Relaxed surfaces of Sm2Fe4Co13 (C2/m)

Miller indices refer to the conventional cell with roughly a = 9.5 Å, b = 8.4 Å, c = 6.3 Å, beta = 99.6°. A slab's termination, or an adsorbate's site, needn't be the most stable one. Unless it was free, the lattice is the bulk crystal's, which may come from another functional.

A (001) slab with H2O added as an adsorbate (52 Co, 16 Fe, 2 H, 1 O and 8 Sm atoms, net moment 131.5 μB), relaxed in r2SCAN with the first 39 atoms held:
79
Lattice="8.3842 0 0 0 9.4622 0 0 0 27.9531" pbc="T T F"
Co 0 8.988 6.634
Sm 0 2.525 7.287
Sm 4.192 7.27 7.287
Co 2.068 0.137 7.575
Co 6.316 0.137 7.575
Co 2.175 4.851 7.63
Co 6.209 4.851 7.63
Co 1.182 7.328 7.843
Co 7.202 7.328 7.843
Co 3.025 2.644 7.903
Co 5.359 2.644 7.903
Co 4.192 0.605 8.533
Co 0 5.352 8.564
Fe 4.192 4.693 8.981
Fe 0 9.429 8.997
Co 2.12 1.31 9.626
Co 6.264 1.31 9.626
Fe 1.609 3.648 9.614
Fe 6.775 3.648 9.614
Co 2.086 6.033 9.612
Co 6.298 6.033 9.612
Fe 2.566 8.384 9.605
Fe 5.818 8.384 9.605
Fe 4.192 2.656 10.217
Fe 0 7.378 10.21
Co 0 1.929 10.571
Co 4.192 6.661 10.572
Co 2.969 4.693 11.376
Co 5.415 4.693 11.376
Co 1.22 9.416 11.369
Co 7.164 9.416 11.369
Co 2.077 7.151 11.734
Co 6.307 7.151 11.734
Sm 4.192 0.082 11.832
Co 2.118 2.422 11.751
Co 6.266 2.422 11.751
Sm 0 4.812 11.837
Co 4.192 3.143 12.727
Co 0 7.864 12.726
Sm 0.001 1.46 13.625
Sm 4.192 6.193 13.619
Co 2.117 3.854 13.72
Co 6.268 3.853 13.72
Co 2.075 8.581 13.7
Co 6.31 8.583 13.703
Co 2.973 1.591 14.085
Co 5.414 1.589 14.084
Co 1.224 6.315 14.08
Co 7.159 6.316 14.08
Co 8.382 4.347 14.877
Co 4.193 9.075 14.881
Fe 4.192 3.626 15.243
Fe 0.001 8.351 15.236
Co 2.073 0.231 15.819
Co 6.317 0.233 15.823
Co 2.1 4.972 15.844
Co 6.277 4.974 15.842
Fe 2.584 7.358 15.842
Fe 5.8 7.36 15.843
Fe 1.621 2.626 15.856
Fe 6.763 2.626 15.855
Fe 4.199 1.573 16.444
Fe 8.381 6.317 16.473
Co 0.004 0.944 16.919
Co 4.189 5.651 16.889
Co 3.01 3.673 17.609
Co 5.371 3.672 17.608
Co 1.168 8.373 17.554
Co 7.219 8.369 17.555
Co 2.012 6.157 17.824
Co 6.362 6.158 17.822
Co 2.141 1.393 17.876
Co 6.261 1.402 17.876
Sm 4.19 8.487 18.171
Sm 8.375 3.727 18.255
Co 4.184 2.002 18.814
H 1.438 2.439 20.28
O 0.499 2.669 20.443
H 0.045 1.813 20.453

A (001) slab with NH3 added as an adsorbate (52 Co, 16 Fe, 3 H, 1 N and 8 Sm atoms, net moment 131.5 μB), relaxed in r2SCAN with the first 39 atoms held:
80
Lattice="8.3842 0 0 0 9.4622 0 0 0 27.9531" pbc="T T F"
Co 0 8.988 6.634
Sm 0 2.525 7.287
Sm 4.192 7.27 7.287
Co 2.068 0.137 7.575
Co 6.316 0.137 7.575
Co 2.175 4.851 7.63
Co 6.209 4.851 7.63
Co 1.182 7.328 7.843
Co 7.202 7.328 7.843
Co 3.025 2.644 7.903
Co 5.359 2.644 7.903
Co 4.192 0.605 8.533
Co 0 5.352 8.564
Fe 4.192 4.693 8.981
Fe 0 9.429 8.997
Co 2.12 1.31 9.626
Co 6.264 1.31 9.626
Fe 1.609 3.648 9.614
Fe 6.775 3.648 9.614
Co 2.086 6.033 9.612
Co 6.298 6.033 9.612
Fe 2.566 8.384 9.605
Fe 5.818 8.384 9.605
Fe 4.192 2.656 10.217
Fe 0 7.378 10.21
Co 0 1.929 10.571
Co 4.192 6.661 10.572
Co 2.969 4.693 11.376
Co 5.415 4.693 11.376
Co 1.22 9.416 11.369
Co 7.164 9.416 11.369
Co 2.077 7.151 11.734
Co 6.307 7.151 11.734
Sm 4.192 0.082 11.832
Co 2.118 2.422 11.751
Co 6.266 2.422 11.751
Sm 0 4.812 11.837
Co 4.192 3.143 12.727
Co 0 7.864 12.726
Sm 0 1.46 13.625
Sm 4.192 6.194 13.619
Co 2.116 3.854 13.72
Co 6.268 3.854 13.72
Co 2.075 8.583 13.702
Co 6.31 8.583 13.702
Co 2.971 1.589 14.084
Co 5.413 1.589 14.084
Co 1.224 6.315 14.079
Co 7.16 6.315 14.079
Co 0 4.346 14.874
Co 4.192 9.076 14.883
Fe 4.192 3.628 15.242
Fe 0 8.35 15.236
Co 2.07 0.232 15.824
Co 6.314 0.232 15.824
Co 2.103 4.972 15.843
Co 6.281 4.972 15.843
Fe 2.58 7.359 15.841
Fe 5.804 7.359 15.841
Fe 1.625 2.625 15.854
Fe 6.759 2.625 15.854
Fe 4.192 1.577 16.444
Fe 0 6.316 16.471
Co 0 0.944 16.921
Co 4.192 5.653 16.889
Co 3.012 3.675 17.61
Co 5.372 3.675 17.61
Co 1.164 8.369 17.557
Co 7.22 8.369 17.557
Co 2.016 6.158 17.824
Co 6.368 6.158 17.824
Co 2.132 1.403 17.879
Co 6.253 1.403 17.879
Sm 4.192 8.488 18.157
Sm 0 3.724 18.251
Co 4.192 2.001 18.815
H 0 1.799 20.44
N 0 2.798 20.641
H 0.824 2.986 21.203
H 7.56 2.986 21.203

A (001) slab (52 Co, 16 Fe and 8 Sm atoms, net moment 131.4 μB), relaxed in r2SCAN with the first 39 atoms held:
76
Lattice="8.3842 0 0 0 9.4622 0 0 0 27.9531" pbc="T T F"
Co 0 8.988 6.634
Sm 0 2.525 7.287
Sm 4.192 7.27 7.287
Co 2.068 0.137 7.575
Co 6.316 0.137 7.575
Co 2.175 4.851 7.63
Co 6.209 4.851 7.63
Co 1.182 7.328 7.843
Co 7.202 7.328 7.843
Co 3.025 2.644 7.903
Co 5.359 2.644 7.903
Co 4.192 0.605 8.533
Co 0 5.352 8.564
Fe 4.192 4.693 8.981
Fe 0 9.429 8.997
Co 2.12 1.31 9.626
Co 6.264 1.31 9.626
Fe 1.609 3.648 9.614
Fe 6.775 3.648 9.614
Co 2.086 6.033 9.612
Co 6.298 6.033 9.612
Fe 2.566 8.384 9.605
Fe 5.818 8.384 9.605
Fe 4.192 2.656 10.217
Fe 0 7.378 10.21
Co 0 1.929 10.571
Co 4.192 6.661 10.572
Co 2.969 4.693 11.376
Co 5.415 4.693 11.376
Co 1.22 9.416 11.369
Co 7.164 9.416 11.369
Co 2.077 7.151 11.734
Co 6.307 7.151 11.734
Sm 4.192 0.082 11.832
Co 2.118 2.422 11.751
Co 6.266 2.422 11.751
Sm 0 4.812 11.837
Co 4.192 3.143 12.727
Co 0 7.864 12.726
Sm 0 1.459 13.623
Sm 4.192 6.193 13.619
Co 2.116 3.855 13.719
Co 6.268 3.855 13.719
Co 2.075 8.584 13.702
Co 6.31 8.584 13.702
Co 2.972 1.589 14.085
Co 5.412 1.589 14.085
Co 1.223 6.314 14.079
Co 7.161 6.314 14.079
Co 0 4.344 14.879
Co 4.192 9.077 14.885
Fe 4.192 3.628 15.243
Fe 0 8.349 15.236
Co 2.072 0.234 15.827
Co 6.313 0.234 15.827
Fe 1.626 2.624 15.848
Fe 6.758 2.624 15.848
Co 2.104 4.973 15.843
Co 6.28 4.973 15.843
Fe 2.583 7.359 15.84
Fe 5.801 7.359 15.84
Fe 4.192 1.58 16.457
Fe 0 6.313 16.471
Co 0 0.944 16.918
Co 4.192 5.656 16.887
Co 1.166 8.368 17.549
Co 7.218 8.368 17.549
Co 3.012 3.68 17.61
Co 5.373 3.68 17.61
Co 2.016 6.16 17.822
Co 6.368 6.16 17.822
Co 2.126 1.412 17.881
Co 6.258 1.412 17.881
Sm 0 3.735 18.17
Sm 4.192 8.484 18.166
Co 4.192 2.016 18.822
